Relaxed surfaces of MgSnO4H2 (Pm)

Miller indices refer to the conventional cell with roughly a = 5.5 Å, b = 3.2 Å, c = 5.0 Å, beta = 111.5°. A slab's termination, or an adsorbate's site, needn't be the most stable one. Unless it was free, the lattice is the bulk crystal's, which may come from another functional.

A (11-1) slab (10 H, 5 Mg, 20 O and 5 Sn atoms), relaxed in r2SCAN+rVV10 with the first 12 atoms held:
40
Lattice="5.7588 0 0 -2.4834 5.3618 0 0 0 25.5396" pbc="T T F"
O 3.88 1.197 10.697
O -0.177 3.883 10.693
O 0.27 1.694 12.307
O 2.003 4.409 12.282
Sn 4.095 1.101 12.744
H 1.054 1.166 12.696
Mg 0.006 3.786 12.741
H 2.803 3.881 12.671
O 2.306 0.41 13.254
O 3.88 3.086 13.258
O 4.486 0.935 14.843
O 0.27 3.582 14.868
O 2.01 0.621 7.187
O 3.57 3.303 7.168
H 4.377 2.744 7.407
H 2.834 0.128 7.457
Sn 1.801 2.549 7.793
Mg -2.277 5.272 7.797
O -0.087 1.952 8.029
O 1.526 4.592 8.133
O 2.034 2.477 9.817
O -2.181 5.182 9.844
Mg 0.058 1.893 10.219
Sn 1.651 4.497 10.203
H -1.375 4.649 10.237
H 3.033 1.76 10.318
H 5.329 0.375 15.209
H 1.072 3.034 15.225
Mg 2.493 0.297 15.324
Sn 4.116 2.968 15.365
O 2.272 2.279 15.714
O -1.897 5.002 15.719
O 4.376 2.892 17.404
O 2.643 0.141 17.531
Mg 2.344 2.295 17.742
Sn -1.819 4.906 17.785
H 0.954 4.963 17.909
H -0.223 1.99 18.08
O 0.605 1.489 18.322
O 2.219 4.204 18.346

A (001) slab (6 H, 3 Mg, 12 O and 3 Sn atoms), relaxed in r2SCAN+rVV10 with the first 10 atoms held:
24
Lattice="3.1819 0 0 0 5.4177 0 0 0 28.018" pbc="T T F"
H 0 0.138 11.747
H 1.591 2.948 11.684
O 0 0.274 13.202
O 1.591 2.939 13.249
Sn 1.591 1.174 14.154
Mg 0 3.86 14.177
O 1.591 4.836 15.25
O 0 2.036 15.3
H 0 2.074 16.334
H 1.591 4.885 16.271
H 0 3.925 7.566
O 0 3.718 8.511
O 1.591 0.952 8.645
Mg 0 1.871 9.515
Sn 1.591 4.698 9.651
O 1.591 2.912 10.611
O 0 0.101 10.696
O 0 2.182 17.702
O 1.591 4.903 17.68
Mg 0 0.338 18.679
Sn 1.591 3.154 18.714
O 0 3.947 19.74
O 1.591 1.293 19.752
H 1.591 1.379 20.709

A (101) slab (8 H, 4 Mg, 16 O and 4 Sn atoms), relaxed in r2SCAN+rVV10 with the first 13 atoms held:
32
Lattice="3.1819 0 0 0 8.6674 0 0 0 25.1405" pbc="T T F"
Mg 0 8.129 10.328
O 1.591 0.858 10.721
O 0 4.571 11.398
H 1.591 1.439 11.562
Sn 1.591 5.838 11.73
O 0 7.176 12.246
O 1.591 2.26 12.895
H 0 7.756 13.103
Mg 0 3.533 13.195
O 1.591 4.929 13.588
O 0 8.641 14.265
H 1.591 5.51 14.429
Sn 1.591 1.241 14.598
O 1.591 2.736 7.208
Mg 0 4.146 7.463
H 0 0.163 7.622
O 1.591 5.301 7.679
H 1.591 5.986 8.365
O 0 0.49 8.532
Sn 1.591 1.926 8.944
O 0 3.104 9.509
O 1.591 6.89 10.07
H 0 3.78 10.372
O 0 2.544 15.163
O 1.591 6.343 15.658
H 0 3.146 16.085
Mg 0 7.528 16.083
O 1.591 0.293 16.489
H 1.591 0.884 17.249
O 0 3.947 17.167
Sn 1.591 5.291 17.348
O 0 6.44 17.971

A (001) slab (18 H, 9 Mg, 36 O and 9 Sn atoms), relaxed in r2SCAN+rVV10 with the first 30 atoms held:
72
Lattice="6.283 0 0 1.4489 8.231 0 0 0 28.1453" pbc="T T F"
H 3.348 0.121 11.747
H 1.737 2.865 11.747
H 6.408 5.609 11.747
H 0.119 0.07 11.811
H 4.791 2.814 11.811
H 3.179 5.557 11.811
O 0.237 0.139 13.266
O 3.34 0.117 13.313
O 1.729 2.86 13.313
O 4.908 2.883 13.266
O 3.297 5.626 13.266
O 6.401 5.604 13.313
Mg 3.328 1.955 14.241
Sn 6.489 1.966 14.218
Mg 1.717 4.699 14.241
Sn 4.878 4.71 14.218
Mg 6.389 7.442 14.241
Sn 3.267 7.454 14.218
O 4.976 1.077 15.313
O 3.365 3.821 15.313
O 1.753 6.565 15.313
O 1.756 1.031 15.364
O 6.427 3.775 15.364
O 4.816 6.518 15.364
H 5.018 1.102 16.334
H 3.406 3.846 16.334
H 1.795 6.589 16.334
H 1.789 1.051 16.398
H 6.46 3.794 16.398
H 4.849 6.538 16.398
H 4.68 4.598 7.75
H 6.384 7.473 7.663
O 6.285 7.379 8.618
O 3.273 1.924 8.681
O 6.33 1.887 8.747
O 4.75 4.647 8.709
O 1.648 4.652 8.695
O 3.138 7.333 8.764
Mg 1.655 0.96 9.508
Sn 3.132 3.675 9.643
Mg 6.39 3.69 9.648
Sn 4.829 1.07 9.666
Sn 1.658 6.436 9.657
Mg 4.696 6.516 9.732
O 3.352 0.096 10.717
O 1.654 2.805 10.738
O 6.353 5.613 10.709
O 0.046 0.015 10.768
O 4.752 2.886 10.775
O 3.204 5.484 10.778
O 1.868 1.151 17.776
O 4.991 6.613 17.819
O 5.007 1.032 17.947
O 6.578 3.821 17.883
O 3.424 3.936 17.879
O 1.771 6.566 17.851
Sn 6.528 5.685 18.7
Mg 0.377 0.156 18.816
Sn 1.952 2.929 18.77
Mg 3.387 5.784 18.816
Sn 3.417 0.25 18.898
Mg 4.951 2.874 18.867
O 3.414 7.539 19.844
O 0.375 2.073 19.922
O 3.372 2.055 19.927
O 5.044 4.802 19.908
O 1.799 4.788 19.964
O 6.523 7.432 20
H 0.653 1.891 20.824
H 1.732 4.721 20.92
H 5.085 4.946 20.856
H 6.402 7.358 20.95
